Relaxed crystal structures

FePt2Cd (P4/mmm), relaxed in r2SCAN:
{"group": "P4/mmm", "cell": {"a": 2.893, "c": 7.418}, "sites": [["Fe", "1a", 0, 0, 0], ["Cd", "1b", 0, 0, 0.5], ["Pt", "2h", 0.5, 0.5, 0.2211]]}

Co2Pt3Cd (P4/mmm), relaxed in r2SCAN:
{"group": "P4/mmm", "cell": {"a": 2.774, "c": 11.336}, "sites": [["Pt", "1c", 0.5, 0.5, 0], ["Co", "2g", 0, 0, 0.159], ["Pt", "2h", 0.5, 0.5, 0.3109], ["Cd", "1b", 0, 0, 0.5]]}

FePt2Hg (P4/mmm), relaxed in r2SCAN:
{"group": "P4/mmm", "cell": {"a": 2.908, "c": 7.54}, "sites": [["Fe", "1a", 0, 0, 0], ["Hg", "1b", 0, 0, 0.5], ["Pt", "2h", 0.5, 0.5, 0.2152]]}

FePt2Cd (I4/mmm), relaxed in r2SCAN:
{"group": "I4/mmm", "cell": {"a": 4.067, "c": 7.508}, "sites": [["Fe", "2a", 0, 0, 0], ["Cd", "2b", 0, 0, 0.5], ["Pt", "4d", 0, 0.5, 0.25]]}

Mn2Pt5Cd3 (P4/mmm), relaxed in r2SCAN:
{"group": "P4/mmm", "cell": {"a": 2.918, "c": 18.903}, "sites": [["Cd", "1a", 0, 0, 0], ["Pt", "2h", 0.5, 0.5, 0.106], ["Mn", "2g", 0, 0, 0.1974], ["Pt", "2h", 0.5, 0.5, 0.2887], ["Cd", "2g", 0, 0, 0.3953], ["Pt", "1d", 0.5, 0.5, 0.5]]}

FePt4Cd (P4/mmm), relaxed in r2SCAN:
{"group": "P4/mmm", "cell": {"a": 2.825, "c": 11.564}, "sites": [["Fe", "1a", 0, 0, 0], ["Pt", "2h", 0.5, 0.5, 0.148], ["Pt", "2g", 0, 0, 0.3231], ["Cd", "1d", 0.5, 0.5, 0.5]]}
